Relaxed structures from a DFT study of Si on Rh's site paired with one Rh vacancy in Rh2Si (Pnma)

They can include metastable forms and reference structures, such as a clean host or a free molecule. Learned potentials proposed many of the starting structures, and made any amorphous part.

A periodic cell (Rh62Si33), relaxed in r2SCAN:
95
Lattice="-10.9202 0 0 -5.4601 -7.8453 -7.3621 5.4601 -7.8453 7.3621" pbc="T T T"
Rh -13.497 -8.855 -5.941
Rh -8.053 -8.794 -5.899
Rh -10.771 -8.805 -5.114
Rh -5.328 -8.836 -5.11
Si -12.134 -10.788 -4.467
Si -12.122 -6.867 -4.464
Si -6.716 -6.84 -4.472
Si -6.696 -10.788 -4.449
Rh -9.057 -10.774 -4.207
Rh -3.593 -10.801 -4.197
Rh -3.561 -6.899 -4.216
Rh -9.081 -6.801 -4.206
Rh -12.785 -8.854 -3.164
Rh -7.333 -8.791 -3.154
Rh -12.75 -4.904 -3.202
Rh -7.365 -4.768 -3.237
Si -9.694 -8.815 -2.896
Si -4.245 -8.833 -2.901
Si -4.191 -4.926 -2.899
Si -9.683 -5.015 -2.756
Rh -10.84 -2.902 -2.567
Rh -5.601 -10.781 -2.263
Rh -5.604 -6.826 -2.266
Rh -11.046 -10.801 -2.237
Rh -11.083 -6.905 -2.234
Rh -5.603 -2.934 -2.18
Rh -8.322 -10.748 -1.47
Rh -2.868 -6.875 -1.489
Rh -2.836 -2.924 -1.485
Rh -2.852 -10.808 -1.432
Rh -8.326 -6.812 -1.406
Rh -8.324 -2.981 -1.368
Si -7.017 -12.754 -0.768
Si -1.438 -12.747 -0.804
Si -1.517 -8.864 -0.765
Si -6.95 -8.792 -0.769
Si -6.907 -4.912 -0.797
Si -1.59 -4.913 -0.767
Si -6.932 -0.99 -0.792
Si -1.551 -0.974 -0.789
Rh -9.973 -12.77 -0.522
Rh -4.638 -12.76 -0.526
Rh -10.052 -8.803 -0.507
Rh -4.576 -8.827 -0.529
Rh -10.158 -4.897 -0.482
Rh -4.533 -4.911 -0.517
Rh -10.117 -1.035 -0.498
Rh -4.559 -0.961 -0.506
Rh -6.316 -14.698 0.544
Rh -0.848 -14.714 0.504
Rh -6.353 -10.777 0.472
Rh -0.792 -10.813 0.512
Rh -6.253 -6.86 0.535
Rh -0.959 -6.912 0.527
Rh -6.261 -2.944 0.536
Rh -0.944 -2.947 0.53
Si -9.337 -10.778 0.748
Si -3.997 -10.818 0.712
Si -3.872 -6.931 0.748
Si -9.397 -14.76 0.764
Si -3.947 -14.673 0.781
Si -9.478 -6.83 0.791
Si -9.487 -2.962 0.82
Si -3.885 -2.933 0.756
Rh -2.562 -12.732 1.402
Rh -8.033 -8.807 1.45
Rh -8.041 -4.9 1.403
Rh -8.019 -12.734 1.477
Rh -2.661 -9.046 1.49
Rh -2.614 -4.932 1.483
Rh 0.177 -12.826 2.234
Rh -5.317 -4.9 2.237
Rh 0.138 -8.741 2.259
Rh 0.109 -4.92 2.262
Rh -5.103 -12.38 2.358
Si -6.804 -10.721 2.793
Si -0.874 -10.792 2.896
Si -1.312 -6.9 2.918
Si -6.674 -6.847 2.868
Rh -3.675 -6.942 3.122
Rh 1.789 -10.774 3.187
Rh 1.887 -6.836 3.156
Si -3.42 -10.805 3.282
Rh -7.29 -8.806 4.121
Rh -1.946 -8.962 4.154
Rh -7.329 -4.891 4.185
Rh -1.897 -4.922 4.221
Si -4.252 -4.915 4.435
Si 1.272 -8.791 4.483
Si 1.21 -4.91 4.472
Si -4.268 -8.708 4.562
Rh -0.162 -6.912 5.084
Rh -5.627 -6.833 5.115
Rh -2.872 -6.942 5.909
Rh 2.592 -6.847 5.911

A periodic cell (Rh62Si33), relaxed in r2SCAN:
95
Lattice="-10.9202 0 0 -5.4601 -7.8453 -7.3621 5.4601 -7.8453 7.3621" pbc="T T T"
Rh -13.509 -8.837 -5.968
Rh -8.056 -8.824 -5.903
Rh -10.773 -8.812 -5.12
Rh -5.334 -8.826 -5.119
Si -12.141 -10.784 -4.47
Si -6.689 -10.791 -4.464
Si -12.127 -6.846 -4.483
Si -6.684 -6.859 -4.443
Rh -9.057 -10.788 -4.198
Rh -3.605 -10.787 -4.211
Rh -3.582 -6.892 -4.219
Rh -9.045 -6.845 -4.214
Rh -12.796 -8.838 -3.201
Rh -12.797 -4.925 -3.155
Rh -7.356 -4.817 -3.193
Rh -7.329 -8.815 -3.145
Si -9.691 -8.826 -2.902
Si -4.248 -8.827 -2.884
Si -4.226 -4.936 -2.891
Si -9.702 -5.062 -2.793
Rh -10.856 -2.97 -2.529
Rh -5.59 -10.786 -2.257
Rh -11.053 -10.777 -2.23
Rh -11.09 -6.924 -2.234
Rh -5.596 -6.853 -2.242
Rh -5.601 -2.933 -2.193
Rh -8.326 -10.795 -1.459
Rh -2.854 -2.931 -1.464
Rh -2.859 -10.76 -1.435
Rh -2.885 -6.912 -1.442
Rh -8.326 -6.821 -1.414
Rh -8.317 -2.931 -1.409
Si -6.982 -12.78 -0.787
Si -1.491 -12.711 -0.762
Si -6.974 -8.812 -0.768
Si -1.483 -8.84 -0.818
Si -6.929 -4.908 -0.775
Si -1.559 -4.918 -0.767
Si -6.925 -0.984 -0.841
Si -1.565 -0.974 -0.788
Rh -10.024 -12.77 -0.518
Rh -4.597 -12.769 -0.537
Rh -10.018 -8.808 -0.503
Rh -4.597 -8.823 -0.456
Rh -10.117 -4.875 -0.506
Rh -4.561 -4.918 -0.509
Rh -10.132 -1.007 -0.51
Rh -4.559 -0.963 -0.509
Rh -6.305 -14.704 0.519
Rh -0.918 -14.682 0.522
Rh -6.355 -10.804 0.463
Rh -0.833 -10.728 0.513
Rh -0.936 -6.916 0.517
Rh -6.28 -2.935 0.528
Rh -0.914 -2.945 0.515
Rh -6.283 -6.878 0.555
Si -3.961 -10.809 0.676
Si -9.443 -14.748 0.764
Si -3.922 -14.673 0.781
Si -9.378 -10.782 0.757
Si -3.908 -6.906 0.781
Si -9.464 -6.831 0.788
Si -9.463 -2.941 0.796
Si -3.91 -2.942 0.766
Rh -8.044 -4.897 1.416
Rh -8.039 -12.749 1.455
Rh -2.627 -12.576 1.489
Rh -8.02 -8.834 1.456
Rh -2.596 -4.916 1.461
Rh 0.152 -12.808 2.226
Rh -5.317 -4.901 2.241
Rh 0.126 -4.926 2.24
Rh -5.256 -12.628 2.328
Rh -4.905 -9.323 2.321
Rh 0.173 -8.743 2.262
Si -6.817 -10.799 2.815
Si -0.882 -10.787 2.888
Si -1.264 -6.901 2.898
Si -6.671 -6.834 2.895
Rh -3.608 -6.906 3.117
Rh 1.792 -10.792 3.185
Rh 1.902 -6.833 3.155
Si -3.406 -10.865 3.337
Rh -1.931 -8.976 4.079
Rh -7.269 -8.814 4.13
Rh -7.325 -4.872 4.204
Rh -1.874 -4.925 4.204
Si -4.239 -4.919 4.446
Si 1.294 -8.806 4.484
Si 1.214 -4.906 4.454
Si -4.237 -8.706 4.566
Rh -0.156 -6.931 5.073
Rh -5.619 -6.825 5.123
Rh -2.87 -6.937 5.905
Rh 2.594 -6.855 5.896

A periodic cell (Rh62Si33), relaxed in r2SCAN:
95
Lattice="-10.9202 0 0 -5.4601 -7.8453 -7.3621 5.4601 -7.8453 7.3621" pbc="T T T"
Rh -13.498 -8.826 -5.927
Rh -8.063 -8.826 -5.939
Rh -10.772 -8.826 -5.151
Rh -5.327 -8.826 -5.102
Si -12.124 -10.793 -4.476
Si -12.123 -6.859 -4.476
Si -6.692 -10.798 -4.441
Si -6.693 -6.854 -4.441
Rh -9.069 -10.79 -4.197
Rh -3.582 -10.806 -4.22
Rh -9.07 -6.862 -4.197
Rh -3.582 -6.846 -4.22
Rh -12.748 -8.826 -3.197
Rh -7.367 -8.826 -3.198
Rh -7.343 -4.887 -3.153
Rh -12.782 -4.928 -3.14
Si -9.723 -8.826 -2.888
Si -4.207 -8.826 -2.945
Si -9.697 -4.885 -2.905
Si -4.247 -4.886 -2.917
Rh -5.604 -2.917 -2.27
Rh -11.032 -10.781 -2.23
Rh -5.607 -10.768 -2.244
Rh -11.032 -6.872 -2.23
Rh -5.607 -6.884 -2.245
Rh -11.061 -2.939 -2.198
Rh -2.857 -10.777 -1.487
Rh -2.857 -6.875 -1.487
Rh -8.347 -2.943 -1.439
Rh -2.861 -2.927 -1.444
Rh -8.29 -10.765 -1.344
Rh -8.29 -6.886 -1.343
Si -6.918 -8.826 -0.899
Si -1.508 -12.761 -0.762
Si -6.951 -12.692 -0.768
Si -1.481 -8.826 -0.818
Si -6.951 -4.96 -0.768
Si -1.509 -4.89 -0.762
Si -6.965 -0.981 -0.799
Si -1.52 -0.981 -0.81
Rh -4.526 -8.826 -0.555
Rh -10.058 -12.74 -0.507
Rh -4.61 -12.741 -0.535
Rh -10.058 -4.911 -0.507
Rh -4.609 -4.91 -0.534
Rh -4.597 -0.981 -0.538
Rh -10.049 -8.826 -0.442
Rh -10.072 -0.981 -0.441
Rh -6.338 -14.694 0.498
Rh -0.866 -14.707 0.545
Rh -0.9 -10.787 0.507
Rh -0.9 -6.865 0.506
Rh -6.338 -2.957 0.497
Rh -0.866 -2.944 0.545
Si -3.85 -10.839 0.684
Rh -6.247 -10.548 0.708
Rh -6.247 -7.104 0.708
Si -3.85 -6.812 0.685
Si -9.396 -14.68 0.782
Si -3.965 -14.709 0.777
Si -9.46 -10.768 0.823
Si -9.46 -6.885 0.824
Si -9.396 -2.972 0.782
Si -3.965 -2.942 0.777
Rh -8.015 -12.665 1.415
Rh -2.576 -8.826 1.419
Rh -8.015 -4.987 1.415
Rh -2.609 -12.746 1.461
Rh -2.608 -4.906 1.462
Si -4.997 -8.826 1.98
Rh -5.329 -12.752 2.231
Rh 0.136 -12.72 2.244
Rh 0.168 -8.825 2.237
Rh -5.329 -4.9 2.232
Rh 0.136 -4.932 2.244
Si -1.288 -10.777 2.89
Si -1.288 -6.875 2.89
Si -6.673 -10.858 3
Si -6.673 -6.794 2.999
Rh -3.738 -10.674 3.122
Rh -3.738 -6.978 3.122
Rh 1.9 -10.782 3.162
Rh 1.9 -6.869 3.162
Rh -7.223 -8.826 4.116
Rh -1.89 -8.826 4.185
Rh -7.322 -4.879 4.222
Rh -1.882 -4.919 4.209
Si 1.285 -8.826 4.44
Si 1.213 -4.92 4.445
Si -4.237 -4.922 4.457
Si -4.216 -8.826 4.619
Rh -0.144 -6.889 5.092
Rh -5.601 -6.867 5.163
Rh -2.887 -6.864 5.923
Rh 2.599 -6.879 5.918

A periodic cell (Rh62Si33), relaxed in r2SCAN:
95
Lattice="-10.9202 0 0 -5.4601 -7.8453 -7.3621 5.4601 -7.8453 7.3621" pbc="T T T"
Rh -13.5 -8.843 -5.954
Rh -8.058 -8.807 -5.896
Rh -10.771 -8.823 -5.111
Rh -5.338 -8.812 -5.119
Si -12.136 -10.788 -4.463
Si -6.687 -10.789 -4.454
Si -12.132 -6.881 -4.47
Si -6.702 -6.815 -4.453
Rh -9.053 -10.788 -4.194
Rh -3.606 -10.788 -4.189
Rh -3.573 -6.891 -4.21
Rh -9.061 -6.806 -4.241
Rh -12.798 -8.856 -3.165
Rh -7.336 -8.792 -3.158
Rh -12.762 -4.935 -3.192
Rh -7.375 -4.77 -3.239
Si -9.694 -8.811 -2.915
Si -4.253 -8.824 -2.897
Si -4.208 -4.926 -2.901
Si -9.696 -5.03 -2.781
Rh -10.869 -2.943 -2.503
Rh -5.605 -10.788 -2.26
Rh -5.608 -6.819 -2.265
Rh -11.077 -10.789 -2.194
Rh -11.075 -6.928 -2.229
Rh -5.597 -2.943 -2.229
Rh -8.338 -10.788 -1.502
Rh -2.864 -6.893 -1.463
Rh -2.85 -2.943 -1.48
Rh -8.313 -6.783 -1.421
Rh -8.324 -2.943 -1.388
Rh -2.8 -10.788 -1.343
Si -6.999 -12.792 -0.78
Si -1.394 -12.643 -0.793
Si -1.394 -8.933 -0.792
Si -6.999 -8.784 -0.78
Si -6.914 -4.896 -0.805
Si -1.576 -4.921 -0.769
Si -6.913 -0.99 -0.805
Si -1.576 -0.965 -0.769
Rh -4.622 -12.778 -0.518
Rh -9.982 -12.739 -0.5
Rh -9.983 -8.838 -0.5
Rh -4.622 -8.799 -0.518
Rh -10.146 -4.886 -0.494
Rh -4.546 -4.92 -0.515
Rh -10.146 -1.001 -0.494
Rh -4.546 -0.966 -0.515
Rh -6.438 -10.788 0.447
Rh -0.932 -14.635 0.523
Rh -0.931 -6.942 0.523
Rh -6.262 -2.943 0.526
Rh -0.93 -2.943 0.522
Rh -6.272 -14.714 0.553
Rh -6.273 -6.863 0.553
Si -9.396 -10.788 0.743
Si -4.119 -10.788 0.664
Si -9.456 -14.748 0.781
Si -3.883 -14.651 0.769
Si -3.884 -6.926 0.769
Si -9.456 -6.829 0.781
Si -9.475 -2.943 0.815
Si -3.892 -2.943 0.759
Rh -2.49 -12.361 1.368
Rh -2.491 -9.216 1.368
Rh -8.04 -4.889 1.409
Rh -8.027 -12.772 1.463
Rh -8.027 -8.805 1.463
Rh -2.598 -4.925 1.466
Rh 0.16 -12.774 2.204
Rh 0.16 -8.803 2.204
Rh 0.122 -4.919 2.243
Rh -5.131 -12.437 2.335
Rh -5.131 -9.14 2.335
Rh -5.311 -4.909 2.251
Si -0.969 -10.789 2.743
Si -6.841 -10.788 2.839
Si -6.672 -6.851 2.892
Si -1.241 -6.917 2.909
Rh -3.6 -6.926 3.121
Rh 1.782 -10.789 3.154
Rh 1.887 -6.841 3.152
Si -3.452 -10.788 3.291
Rh -1.914 -8.962 4.123
Rh -7.303 -8.796 4.17
Rh -7.338 -4.875 4.197
Rh -1.876 -4.94 4.204
Si -4.233 -4.92 4.447
Si 1.252 -8.806 4.461
Si 1.207 -4.908 4.465
Si -4.235 -8.701 4.582
Rh -0.148 -6.912 5.098
Rh -5.614 -6.804 5.132
Rh -2.853 -6.949 5.942
Rh 2.597 -6.838 5.899

A periodic cell (Rh62Si33), relaxed in r2SCAN:
95
Lattice="-10.9202 0 0 -5.4601 -7.8453 -7.3621 5.4601 -7.8453 7.3621" pbc="T T T"
Rh -13.504 -8.861 -5.973
Rh -8.072 -8.812 -5.892
Rh -10.777 -8.82 -5.134
Rh -5.334 -8.818 -5.108
Si -12.133 -10.789 -4.503
Si -6.699 -10.789 -4.457
Si -12.1 -6.861 -4.471
Si -6.724 -6.823 -4.448
Rh -9.066 -10.789 -4.215
Rh -3.593 -10.789 -4.198
Rh -3.544 -6.904 -4.22
Rh -9.075 -6.816 -4.219
Rh -12.775 -8.853 -3.18
Rh -7.345 -8.799 -3.154
Rh -12.76 -4.919 -3.172
Rh -7.357 -4.707 -3.216
Si -9.704 -8.818 -2.917
Si -4.238 -8.824 -2.901
Si -4.181 -4.954 -2.868
Si -9.67 -5.015 -2.779
Rh -10.812 -2.944 -2.579
Rh -5.605 -10.789 -2.272
Rh -5.616 -6.811 -2.281
Rh -11.038 -10.789 -2.243
Rh -11.075 -6.914 -2.232
Rh -8.324 -10.789 -1.483
Rh -2.87 -6.898 -1.467
Rh -2.883 -2.943 -1.478
Rh -2.845 -10.789 -1.439
Rh -8.322 -6.777 -1.439
Rh -8.329 -2.943 -1.311
Si -7.002 -12.776 -0.776
Si -1.456 -12.723 -0.79
Si -1.455 -8.854 -0.791
Si -7.002 -8.802 -0.776
Si -6.913 -4.88 -0.807
Si -1.599 -4.915 -0.759
Si -6.913 -1.007 -0.808
Si -1.6 -0.972 -0.758
Rh -9.985 -12.776 -0.509
Rh -4.616 -12.755 -0.535
Rh -9.984 -8.801 -0.509
Rh -4.617 -8.823 -0.535
Rh -10.17 -4.883 -0.501
Rh -4.565 -4.944 -0.523
Rh -10.171 -1.003 -0.501
Rh -4.565 -0.943 -0.523
Rh -6.301 -14.696 0.536
Rh -0.911 -14.676 0.527
Rh -6.375 -10.789 0.462
Rh -0.766 -10.789 0.503
Rh -6.301 -6.881 0.537
Rh -0.91 -6.902 0.527
Rh -6.252 -2.943 0.502
Rh -0.95 -2.943 0.532
Si -4.002 -10.788 0.691
Si -3.899 -2.943 0.731
Si -9.444 -14.763 0.777
Si -3.918 -14.666 0.767
Si -9.328 -10.789 0.767
Si -3.919 -6.912 0.767
Si -9.443 -6.815 0.777
Si -9.505 -2.943 0.822
Rh -2.602 -12.613 1.446
Rh -2.601 -8.962 1.445
Rh -8.044 -4.871 1.389
Rh -8.033 -12.734 1.483
Rh -8.033 -8.844 1.483
Rh -2.611 -4.921 1.47
Rh -5.317 -4.912 2.228
Rh 0.17 -12.822 2.275
Rh -5.199 -12.518 2.332
Rh -5.198 -9.061 2.331
Rh 0.17 -8.756 2.275
Rh 0.126 -4.914 2.254
Si -6.853 -10.789 2.824
Si -0.836 -10.789 2.892
Si -6.64 -6.87 2.891
Si -1.264 -6.909 2.913
Rh -3.615 -6.917 3.143
Rh 1.916 -6.828 3.142
Si -3.424 -10.789 3.262
Rh 1.75 -10.789 3.286
Rh -1.898 -9.026 4.145
Rh -7.299 -8.814 4.189
Rh -7.315 -4.879 4.182
Rh -1.885 -4.934 4.208
Si -4.244 -4.915 4.446
Si 1.279 -8.779 4.494
Si 1.222 -4.908 4.461
Si -4.21 -8.717 4.583
Rh -0.156 -6.921 5.08
Rh -5.615 -6.818 5.13
Rh -2.862 -6.956 5.923
Rh 2.591 -6.835 5.895

A periodic cell (Rh62Si33), relaxed in r2SCAN:
95
Lattice="-10.9202 0 0 -5.4601 -7.8453 -7.3621 5.4601 -7.8453 7.3621" pbc="T T T"
Rh -13.512 -8.826 -5.945
Rh -8.059 -8.826 -5.904
Rh -10.772 -8.826 -5.135
Rh -5.342 -8.826 -5.099
Si -12.152 -10.797 -4.485
Si -12.151 -6.855 -4.485
Si -6.654 -10.792 -4.404
Si -6.654 -6.86 -4.404
Rh -9.039 -10.791 -4.18
Rh -3.615 -10.787 -4.205
Rh -9.04 -6.861 -4.18
Rh -3.615 -6.865 -4.205
Rh -12.778 -8.826 -3.22
Rh -12.795 -4.916 -3.152
Rh -7.34 -4.883 -3.159
Rh -7.333 -8.826 -3.146
Si -9.703 -8.826 -2.907
Si -4.23 -8.826 -2.865
Si -9.694 -4.857 -2.924
Si -4.258 -4.915 -2.914
Rh -11.044 -10.786 -2.255
Rh -11.044 -6.866 -2.255
Rh -5.623 -2.928 -2.257
Rh -5.559 -10.689 -2.174
Rh -5.559 -6.963 -2.174
Rh -11.08 -2.93 -2.231
Rh -2.862 -10.712 -1.477
Rh -2.862 -6.94 -1.477
Rh -8.368 -2.918 -1.463
Rh -8.258 -10.794 -1.356
Rh -8.258 -6.858 -1.356
Rh -2.876 -2.955 -1.427
Si -1.39 -8.826 -0.882
Si -6.962 -12.738 -0.777
Si -1.505 -12.747 -0.779
Si -6.875 -8.826 -0.813
Si -6.962 -4.914 -0.777
Si -1.505 -4.905 -0.779
Si -6.955 -0.981 -0.828
Si -1.549 -0.981 -0.768
Rh -10.055 -12.752 -0.529
Rh -4.608 -12.732 -0.542
Rh -10.006 -8.826 -0.512
Rh -10.055 -4.9 -0.529
Rh -4.608 -4.92 -0.542
Rh -4.587 -0.981 -0.52
Rh -10.1 -0.981 -0.45
Rh -6.336 -14.706 0.492
Rh -0.878 -14.705 0.548
Rh -0.868 -10.797 0.499
Rh -0.868 -6.855 0.499
Rh -6.336 -2.946 0.492
Rh -0.878 -2.947 0.548
Si -3.786 -10.846 0.642
Rh -6.141 -10.639 0.63
Rh -6.141 -7.013 0.63
Si -3.786 -6.806 0.642
Si -9.406 -14.687 0.775
Si -3.966 -14.71 0.799
Si -9.432 -10.775 0.809
Si -9.432 -6.877 0.809
Si -9.406 -2.965 0.775
Si -3.966 -2.942 0.799
Rh -2.613 -8.826 1.268
Rh -8.033 -12.706 1.412
Rh -8.033 -4.946 1.412
Rh -2.604 -12.744 1.463
Rh -8.001 -8.826 1.467
Rh -2.604 -4.908 1.463
Si -4.958 -8.826 1.689
Rh -5.327 -12.773 2.238
Rh 0.13 -12.733 2.242
Rh 0.162 -8.826 2.238
Rh -5.327 -4.879 2.238
Rh 0.13 -4.919 2.242
Si -1.301 -10.78 2.872
Si -1.301 -6.872 2.872
Si -6.707 -10.829 2.957
Si -6.707 -6.823 2.957
Rh -3.775 -10.622 3.06
Rh -3.775 -7.029 3.06
Rh 1.858 -10.789 3.182
Rh 1.858 -6.863 3.182
Rh -1.879 -8.826 4.146
Rh -7.332 -8.826 4.173
Rh -7.335 -4.891 4.21
Rh -1.88 -4.924 4.203
Si -4.233 -4.95 4.438
Si 1.202 -4.891 4.448
Si 1.21 -8.826 4.457
Si -4.226 -8.826 4.605
Rh -5.62 -6.876 5.131
Rh -0.163 -6.879 5.106
Rh -2.908 -6.889 5.899
Rh 2.584 -6.852 5.935

A periodic cell (Rh62Si33), relaxed in r2SCAN:
95
Lattice="-10.9202 0 0 -5.4601 -7.8453 -7.3621 5.4601 -7.8453 7.3621" pbc="T T T"
Rh -13.506 -8.856 -5.99
Rh -8.053 -8.814 -5.888
Rh -10.787 -8.83 -5.125
Rh -5.328 -8.821 -5.131
Si -12.14 -10.787 -4.484
Si -6.691 -10.787 -4.465
Si -12.119 -6.856 -4.465
Si -6.712 -6.823 -4.441
Rh -9.058 -10.787 -4.201
Rh -3.592 -10.788 -4.213
Rh -3.567 -6.894 -4.221
Rh -9.07 -6.837 -4.213
Rh -12.783 -8.846 -3.177
Rh -7.331 -8.8 -3.155
Rh -12.771 -4.918 -3.153
Rh -7.41 -4.758 -3.193
Si -9.697 -8.822 -2.904
Si -4.244 -8.822 -2.916
Si -4.199 -4.927 -2.877
Si -9.709 -5.042 -2.815
Rh -10.76 -2.942 -2.663
Rh -5.598 -10.787 -2.277
Rh -5.61 -6.808 -2.268
Rh -11.047 -10.787 -2.236
Rh -11.083 -6.915 -2.221
Rh -5.602 -2.942 -2.155
Rh -8.326 -10.787 -1.476
Rh -2.847 -10.788 -1.451
Rh -2.874 -6.89 -1.458
Rh -8.327 -6.776 -1.428
Rh -2.86 -2.942 -1.436
Si -7.001 -12.777 -0.778
Si -1.473 -12.722 -0.785
Si -1.474 -8.853 -0.784
Si -7.001 -8.797 -0.778
Si -6.905 -4.901 -0.804
Si -1.566 -4.913 -0.753
Si -6.906 -0.983 -0.803
Si -1.565 -0.971 -0.753
Rh -10 -12.772 -0.504
Rh -4.615 -12.751 -0.544
Rh -10.001 -8.802 -0.504
Rh -4.614 -8.824 -0.544
Rh -4.545 -4.929 -0.488
Rh -10.135 -4.836 -0.532
Rh -10.133 -1.049 -0.532
Rh -4.545 -0.955 -0.488
Rh -6.291 -14.692 0.543
Rh -0.915 -14.672 0.53
Rh -6.365 -10.787 0.463
Rh -0.793 -10.788 0.517
Rh -6.291 -6.883 0.542
Rh -0.917 -6.903 0.531
Rh -6.301 -2.942 0.466
Rh -0.92 -2.942 0.525
Si -4.004 -10.788 0.664
Si -9.448 -14.771 0.766
Si -3.913 -14.654 0.778
Si -9.342 -10.787 0.757
Si -3.912 -6.921 0.778
Si -9.449 -6.804 0.767
Si -9.444 -2.942 0.778
Si -3.926 -2.942 0.778
Rh -8.047 -4.874 1.371
Rh -8.027 -12.745 1.469
Rh -2.627 -12.602 1.469
Rh -2.628 -8.975 1.471
Rh -8.028 -8.829 1.468
Rh -2.593 -4.915 1.475
Rh -5.327 -4.899 2.237
Rh 0.132 -4.909 2.231
Rh 0.155 -12.81 2.252
Rh -5.249 -12.582 2.306
Rh -5.251 -8.99 2.306
Rh 0.154 -8.764 2.253
Si -6.831 -10.787 2.819
Si -0.885 -10.787 2.925
Si -6.659 -6.874 2.896
Si -1.252 -6.906 2.922
Rh -3.609 -6.892 3.149
Rh 1.893 -6.835 3.142
Si -3.445 -10.788 3.194
Rh 1.786 -10.787 3.196
Rh -1.951 -8.971 4.17
Rh -7.311 -8.811 4.209
Rh -7.323 -4.884 4.185
Rh -1.872 -4.929 4.207
Si 1.216 -4.908 4.447
Si 1.261 -8.802 4.485
Si -4.249 -8.687 4.546
Si -4.237 -4.907 4.457
Rh -0.15 -6.921 5.094
Rh -5.622 -6.815 5.141
Rh -2.867 -6.953 5.934
Rh 2.586 -6.839 5.905

A periodic cell (Rh62Si33), relaxed in r2SCAN:
95
Lattice="-10.9202 0 0 -5.4601 -7.8453 -7.3621 5.4601 -7.8453 7.3621" pbc="T T T"
Rh -13.52 -8.834 -5.947
Rh -8.059 -8.817 -5.922
Rh -10.787 -8.83 -5.109
Rh -5.328 -8.82 -5.129
Si -12.156 -10.793 -4.481
Si -6.68 -10.783 -4.468
Si -12.134 -6.863 -4.458
Si -6.708 -6.847 -4.476
Rh -9.049 -10.779 -4.191
Rh -3.62 -10.803 -4.233
Rh -9.077 -6.852 -4.202
Rh -3.584 -6.878 -4.223
Rh -12.817 -8.853 -3.187
Rh -7.325 -8.804 -3.158
Rh -12.756 -4.912 -3.171
Rh -7.393 -4.792 -3.217
Si -9.684 -8.83 -2.868
Si -4.263 -8.822 -2.89
Si -4.204 -4.913 -2.886
Si -9.75 -5.089 -2.78
Rh -10.822 -2.915 -2.592
Rh -5.591 -10.766 -2.252
Rh -5.611 -6.834 -2.266
Rh -11.059 -10.786 -2.24
Rh -11.111 -6.945 -2.209
Rh -5.601 -2.897 -2.232
Rh -2.862 -10.802 -1.478
Rh -2.885 -6.873 -1.476
Rh -8.285 -2.794 -1.538
Rh -8.323 -10.752 -1.44
Rh -8.346 -6.823 -1.412
Rh -2.868 -2.951 -1.435
Si -1.452 -12.751 -0.812
Si -6.992 -12.746 -0.759
Si -1.537 -8.868 -0.791
Si -6.917 -8.799 -0.788
Si -6.948 -4.893 -0.814
Si -6.94 -0.959 -0.805
Si -1.533 -0.981 -0.78
Si -1.571 -4.925 -0.749
Rh -10.001 -12.757 -0.52
Rh -4.617 -12.749 -0.545
Rh -10.061 -8.812 -0.473
Rh -10.138 -4.877 -0.509
Rh -4.577 -4.918 -0.514
Rh -10.09 -1.001 -0.548
Rh -4.592 -0.968 -0.506
Rh -4.515 -8.818 -0.438
Rh -6.313 -14.687 0.547
Rh -0.844 -14.714 0.494
Rh -6.308 -10.764 0.483
Rh -0.872 -10.785 0.505
Rh -6.299 -6.869 0.521
Rh -6.334 -2.941 0.49
Rh -0.888 -2.934 0.515
Rh -1.029 -6.97 0.569
Si -9.393 -14.739 0.741
Si -3.922 -10.822 0.689
Si -9.42 -2.939 0.736
Si -3.948 -14.688 0.777
Si -9.401 -10.785 0.77
Si -3.913 -6.855 0.775
Si -9.514 -6.836 0.792
Si -3.956 -2.94 0.784
Rh -2.595 -12.754 1.409
Rh -8.025 -8.828 1.446
Rh -8.064 -4.903 1.392
Rh -8.019 -12.726 1.466
Rh -2.6 -4.881 1.47
Rh -2.603 -9.229 1.964
Rh 0.146 -12.79 2.234
Rh -5.329 -4.888 2.239
Rh 0.104 -4.941 2.237
Rh -5.179 -12.521 2.325
Rh -5.293 -8.891 2.335
Rh 0.127 -8.762 2.322
Si -6.82 -10.756 2.815
Si -0.958 -10.774 2.918
Si -6.663 -6.884 2.883
Si -1.246 -6.909 2.971
Rh -3.572 -6.883 3.139
Rh 1.895 -6.84 3.146
Rh 1.8 -10.795 3.179
Si -3.483 -10.966 3.283
Rh -7.342 -8.818 4.217
Rh -7.323 -4.899 4.176
Rh -1.867 -4.907 4.231
Si -4.24 -4.901 4.447
Si 1.213 -4.915 4.449
Si 1.259 -8.804 4.493
Si -4.019 -8.739 4.515
Rh -0.151 -6.925 5.088
Rh -5.584 -6.849 5.094
Rh -2.824 -6.96 5.88
Rh 2.589 -6.847 5.917
